Relaxed structures: I4/mmm Ba2ZrO4(110) on P-3m1 CaCd2Sb2(10-11)

3 cells of Ba2ZrO4(110) on 3 of CaCd2Sb2(10-11), with [3-31] along [1-10-1]; the film is strained by +4.2% and −3.2% in the plane and +0.2% along its normal. The learned potential PET-MAD placed the film on the substrate, for up to three pairs of terminations. DFT then relaxed up to 6 Å on each side of the interface, with the rest of the substrate held and the rest of the film rigid, and the same atoms of each slab alone.

The interface (42 Ba, 21 Ca, 42 Cd, 84 O, 42 Sb and 21 Zr atoms), relaxed in r2SCAN+rVV10:
252
Lattice="-6.9986 -8.5888 0 6.9986 -8.5888 0 0 0 57.6" pbc="T T F"
Cd -0.002 -15.151 6.789
Cd -2.335 -6.562 6.789
Cd 2.331 -6.562 6.789
Sb -2.336 -13.601 6.902
Sb 2.33 -13.601 6.902
Sb -0.003 -5.012 6.902
Ca -0.005 -11.463 7.475
Sb -2.339 -9.265 7.515
Sb 2.327 -9.265 7.515
Ca -2.338 -2.874 7.475
Ca 2.328 -2.874 7.475
Sb -0.006 -0.676 7.515
Cd -4.671 -7.915 8.516
Cd -0.005 -7.915 8.516
Cd 4.661 -7.915 8.516
Cd -2.33 -13.267 9.754
Cd 2.335 -13.267 9.754
Cd 0.002 -4.678 9.754
Sb 0 -11.757 10.597
Sb -2.333 -3.168 10.597
Sb 2.333 -3.168 10.597
Ca -2.334 -9.506 10.869
Ca 2.332 -9.506 10.869
Ca -0.001 -0.917 10.869
Sb -4.666 -7.289 11.26
Sb 0 -7.289 11.26
Sb 4.666 -7.289 11.26
Cd 0 -14.349 11.971
Cd -2.333 -5.76 11.971
Cd 2.333 -5.76 11.971
Cd -4.666 -11.349 13.425
Cd 0 -11.349 13.425
Cd 4.666 -11.349 13.425
Sb -2.333 -9.82 14.136
Sb 2.333 -9.82 14.136
Sb 0 -1.231 14.136
Ca -4.666 -7.604 14.481
Ca 0 -7.604 14.481
Ca 4.666 -7.604 14.481
Sb 0 -13.977 14.826
Sb -2.333 -5.388 14.826
Sb 2.333 -5.388 14.826
Cd -2.333 -12.448 15.537
Cd 2.333 -12.448 15.537
Cd 0 -3.859 15.537
Cd -2.333 -9.448 16.99
Cd 2.333 -9.448 16.99
Cd 0 -0.859 16.99
Sb -4.666 -7.919 17.701
Sb 0 -7.919 17.701
Sb 4.666 -7.919 17.701
Ca 0 -14.292 18.046
Ca -2.333 -5.703 18.046
Ca 2.333 -5.703 18.046
Sb -2.333 -12.076 18.391
Sb 2.333 -12.076 18.391
Sb 0 -3.487 18.391
Cd -4.666 -10.547 19.103
Cd 0 -10.547 19.103
Cd 4.666 -10.547 19.103
Cd -4.666 -7.547 20.556
Cd 0 -7.547 20.556
Cd 4.666 -7.547 20.556
Sb 0 -14.607 21.267
Sb -2.333 -6.018 21.267
Sb 2.333 -6.018 21.267
Ca -2.333 -12.391 21.612
Ca 2.333 -12.391 21.612
Ca 0 -3.802 21.612
Sb -4.666 -10.175 21.957
Sb 0 -10.175 21.957
Sb 4.666 -10.175 21.957
Cd -2.333 -8.646 22.668
Cd 2.333 -8.646 22.668
Cd 0 -0.057 22.668
Cd 0 -14.235 24.121
Cd -2.333 -5.646 24.121
Cd 2.333 -5.646 24.121
Sb 2.337 -12.744 24.773
Sb -2.326 -12.634 24.783
Sb -0.009 -4.158 24.78
Ca 0.043 -10.425 25.132
Ca 4.637 -10.472 25.181
Ca -4.683 -10.439 25.174
Sb -0.053 -16.864 25.545
Sb 2.404 -8.205 25.502
Sb -2.347 -8.252 25.56
Cd 4.727 -6.616 26.227
Cd -4.731 -6.809 26.324
Cd 0.018 -6.791 26.283
Cd -0.1 -3.433 27.439
Cd 2.33 -12.332 27.516
Cd -2.145 -12.091 27.563
Sb 0.269 -10.549 28.308
Sb -4.808 -10.743 28.441
Sb 4.582 -10.962 28.602
Ca 2.673 -8.453 28.712
Ca -2.312 -9.02 28.958
Cd 2.267 -4.847 28.983
Ca 6.722 -8.74 29.127
Sb 0.077 -6.62 29.136
Sb 4.824 -5.982 29.148
Cd -2.353 -5.198 29.059
Sb -4.832 -6.56 29.177
Cd 0.167 -13.008 29.548
O 3.534 -8.234 30.692
O -2.308 -10.274 30.914
O -2.23 -4.739 31.23
O 6.509 -9.182 31.364
Ba -0.107 -3.455 31.596
O -0.23 -12.481 31.841
Zr -2.308 -12.033 31.984
Zr 4.457 -9.343 32.031
Ba 2.569 -12.373 32.101
Ba -0.023 -9.361 32.061
Ba -4.416 -9.278 32.1
Ba 2.485 -6.398 32.201
O 2.645 -3.65 32.192
Ba -0.123 -15.136 32.263
Zr -2.18 -6.411 32.302
O -4.332 -6.591 32.524
O -0.128 -6.62 32.514
O 2.507 -9.844 32.614
O 4.999 -11.023 33.267
O -2.239 -8.298 33.251
O -2.256 -13.796 33.357
O 4.741 -8.063 33.53
O -2.117 -11.029 33.672
O -2.218 -5.389 33.94
O -0.125 -15.114 35.011
O 2.635 -12.213 34.986
O -4.417 -9.412 34.956
Zr -2.225 -9.365 34.983
O 2.607 -6.495 35.035
Zr 4.707 -6.484 34.98
Zr -2.193 -3.628 34.975
Ba 2.666 -3.611 35.013
Ba -0.192 -12.24 35.054
O -0.107 -9.384 35.09
Ba 2.612 -9.409 35.118
Ba -4.343 -6.488 35.139
Ba -0.217 -0.804 35.106
Ba -0.114 -6.476 35.157
O -0.062 -3.581 35.181
O -2.256 -13.663 36.493
O -2.257 -10.8 36.49
O 4.743 -10.8 36.493
O -2.256 -7.937 36.493
O 4.742 -7.937 36.49
O -2.257 -5.074 36.49
Ba -0.186 -15.093 37.975
Zr -2.255 -12.229 37.974
O -0.091 -12.227 37.975
Ba 2.674 -12.227 37.976
Ba -4.324 -9.364 37.976
Ba -0.186 -9.367 37.975
O 2.578 -9.372 37.972
Zr 4.744 -9.366 37.974
O -4.421 -6.509 37.972
Zr -2.255 -6.503 37.974
O -0.091 -6.501 37.975
Ba 2.674 -6.502 37.976
Ba -0.186 -3.642 37.975
O 2.578 -3.646 37.972
O -0.091 -0.775 37.975
O -2.257 -13.663 39.454
O -2.256 -10.8 39.457
O 4.742 -10.8 39.454
O -2.257 -7.937 39.454
O 4.743 -7.937 39.457
O -2.256 -5.074 39.457
O -0.091 -15.09 40.939
Ba -0.186 -12.23 40.938
O 2.578 -12.235 40.936
O -4.421 -9.372 40.936
Zr -2.255 -9.366 40.937
O -0.091 -9.364 40.939
Ba 2.674 -9.364 40.94
Ba -4.324 -6.502 40.94
Ba -0.186 -6.505 40.938
O 2.578 -6.509 40.936
Zr 4.744 -6.503 40.937
Zr -2.255 -3.64 40.937
O -0.091 -3.638 40.939
Ba 2.674 -3.639 40.94
Ba -0.186 -0.779 40.938
O -2.256 -13.663 42.421
O -2.257 -10.8 42.417
O 4.743 -10.8 42.421
O -2.256 -7.937 42.421
O 4.742 -7.937 42.417
O -2.257 -5.074 42.417
Ba -0.186 -15.093 43.902
Zr -2.255 -12.229 43.901
O -0.091 -12.227 43.903
Ba 2.674 -12.227 43.904
Ba -4.324 -9.364 43.904
Ba -0.186 -9.367 43.902
O 2.578 -9.372 43.9
Zr 4.744 -9.366 43.901
O -4.421 -6.509 43.9
Zr -2.255 -6.503 43.901
O -0.091 -6.501 43.903
Ba 2.674 -6.502 43.904
Ba -0.186 -3.642 43.902
O 2.578 -3.646 43.9
O -0.091 -0.775 43.903
O -2.257 -13.663 45.381
O -2.256 -10.8 45.385
O 4.742 -10.8 45.381
O -2.257 -7.937 45.381
O 4.743 -7.937 45.385
O -2.256 -5.074 45.385
Ba -0.181 -12.239 46.836
Ba 2.672 -9.374 46.837
Ba -4.327 -6.511 46.837
Ba -0.181 -6.513 46.836
Ba 2.672 -3.648 46.837
Ba -0.181 -0.787 46.836
O -0.092 -15.091 46.89
O 2.578 -12.231 46.891
O -4.421 -9.368 46.891
O -0.092 -9.365 46.89
Zr -2.254 -9.35 46.892
O 2.578 -6.505 46.891
Zr 4.745 -6.487 46.892
Zr -2.254 -3.624 46.892
O -0.092 -3.639 46.89
O -2.257 -11.05 48.093
O 4.742 -8.187 48.093
O -2.257 -5.324 48.093
O -2.255 -13.888 48.549
O 4.744 -11.025 48.549
O -2.255 -8.162 48.549
Ba -0.119 -15.038 49.776
O -0.179 -12.359 49.766
Ba 2.61 -12.173 49.769
Zr -2.255 -12.022 49.797
O 2.666 -9.499 49.764
Ba -4.389 -9.31 49.769
Ba -0.119 -9.312 49.776
Zr 4.744 -9.159 49.797
O -4.333 -6.636 49.764
O -0.179 -6.633 49.766
Ba 2.61 -6.447 49.769
Zr -2.255 -6.296 49.797
O 2.666 -3.773 49.764
Ba -0.119 -3.587 49.776
O -0.179 -0.908 49.766
O -2.254 -10.357 50.824
O 4.745 -7.494 50.824
O -2.253 -4.631 50.824

The strained slab of I4/mmm Ba2ZrO4(110) alone (42 Ba, 84 O and 21 Zr atoms), relaxed in r2SCAN+rVV10:
147
Lattice="-6.9986 -8.5888 0 6.9986 -8.5888 0 0 0 33.6" pbc="T T F"
O -2.255 -10.409 6.9
O 4.744 -7.546 6.9
O -2.254 -4.683 6.9
Ba -0.133 -15.077 7.967
O -0.175 -12.372 8.009
Ba 2.621 -12.214 7.968
Zr -2.255 -12.058 7.955
O 2.664 -9.509 8.008
Ba -4.377 -9.351 7.968
Ba -0.133 -9.351 7.968
Zr 4.743 -9.195 7.955
O -4.334 -6.646 8.007
O -0.175 -6.646 8.01
Ba 2.621 -6.488 7.968
Zr -2.255 -6.332 7.955
O 2.664 -3.783 8.008
Ba -0.133 -3.625 7.968
O -0.176 -0.919 8.01
O -2.255 -13.905 9.191
O 4.744 -11.043 9.191
O -2.255 -8.18 9.191
O -2.255 -11.055 9.639
O 4.742 -8.192 9.64
O -2.256 -5.329 9.64
O -0.097 -15.107 10.854
Ba -0.181 -12.255 10.904
O 2.583 -12.243 10.852
O -4.415 -9.38 10.851
Zr -2.256 -9.366 10.855
O -0.096 -9.381 10.854
Ba 2.668 -9.391 10.905
Ba -4.331 -6.528 10.905
Ba -0.181 -6.528 10.904
O 2.583 -6.517 10.852
Zr 4.742 -6.503 10.855
O -0.097 -3.655 10.854
Ba 2.668 -3.665 10.905
Zr -2.256 -3.64 10.855
Ba -0.181 -0.802 10.903
O -2.257 -13.677 12.358
O -2.258 -10.815 12.354
O 4.742 -10.815 12.358
O -2.257 -7.952 12.358
O 4.741 -7.952 12.354
O -2.258 -5.089 12.354
Ba -0.186 -15.108 13.839
Zr -2.256 -12.244 13.838
O -0.092 -12.241 13.839
Ba 2.674 -12.242 13.84
Ba -4.325 -9.379 13.84
Ba -0.186 -9.382 13.839
O 2.577 -9.386 13.836
Zr 4.743 -9.381 13.838
O -4.422 -6.523 13.836
Zr -2.256 -6.518 13.838
O -0.092 -6.516 13.839
Ba 2.674 -6.516 13.84
Ba -0.186 -3.656 13.839
O 2.577 -3.66 13.836
O -0.092 -0.79 13.839
O -2.258 -13.677 15.318
O -2.257 -10.815 15.322
O 4.741 -10.815 15.318
O -2.258 -7.952 15.318
O 4.742 -7.952 15.322
O -2.257 -5.089 15.322
O -0.092 -15.104 16.803
Ba -0.186 -12.245 16.803
O 2.577 -12.249 16.8
O -4.422 -9.386 16.8
Zr -2.256 -9.381 16.802
O -0.092 -9.378 16.803
Ba 2.674 -9.379 16.804
Ba -4.325 -6.516 16.804
Ba -0.186 -6.519 16.803
O 2.577 -6.523 16.8
Zr 4.743 -6.518 16.802
Zr -2.256 -3.655 16.802
O -0.092 -3.652 16.803
Ba 2.674 -3.653 16.804
Ba -0.186 -0.793 16.803
O -2.257 -13.677 18.286
O -2.258 -10.815 18.282
O 4.742 -10.815 18.286
O -2.257 -7.952 18.286
O 4.741 -7.952 18.282
O -2.258 -5.089 18.282
Ba -0.186 -15.108 19.767
Zr -2.256 -12.244 19.766
O -0.092 -12.241 19.767
Ba 2.674 -12.242 19.768
Ba -4.325 -9.379 19.768
Ba -0.186 -9.382 19.767
O 2.577 -9.386 19.764
Zr 4.743 -9.381 19.766
O -4.422 -6.523 19.764
Zr -2.256 -6.518 19.766
O -0.092 -6.516 19.767
Ba 2.674 -6.516 19.768
Ba -0.186 -3.656 19.767
O 2.577 -3.66 19.764
O -0.092 -0.79 19.767
O -2.258 -13.677 21.246
O -2.257 -10.815 21.25
O 4.741 -10.815 21.246
O -2.258 -7.952 21.246
O 4.742 -7.952 21.25
O -2.257 -5.089 21.25
Ba -0.182 -12.254 22.701
Ba 2.671 -9.388 22.701
Ba -4.328 -6.525 22.701
Ba -0.182 -6.528 22.701
Ba 2.671 -3.663 22.701
Ba -0.182 -0.802 22.701
O -0.093 -15.105 22.755
O 2.577 -12.245 22.755
O -4.422 -9.382 22.755
Zr -2.255 -9.364 22.757
O -0.092 -9.38 22.755
O 2.577 -6.519 22.755
Zr 4.744 -6.501 22.757
O -0.093 -3.654 22.755
Zr -2.255 -3.638 22.757
O -2.258 -11.065 23.958
O 4.741 -8.202 23.958
O -2.258 -5.339 23.958
O -2.256 -13.902 24.414
O 4.743 -11.04 24.414
O -2.256 -8.177 24.414
Ba -0.12 -15.053 25.641
O -0.179 -12.374 25.63
Ba 2.61 -12.187 25.633
O 2.665 -9.513 25.629
Ba -4.389 -9.324 25.633
Ba -0.12 -9.327 25.641
O -4.333 -6.65 25.629
O -0.179 -6.648 25.63
Ba 2.609 -6.461 25.633
O 2.665 -3.787 25.629
Ba -0.12 -3.601 25.641
O -0.179 -0.922 25.63
Zr -2.255 -12.037 25.662
Zr 4.743 -9.174 25.662
Zr -2.255 -6.311 25.662
O -2.254 -10.371 26.688
O 4.744 -7.508 26.688
O -2.254 -4.645 26.688
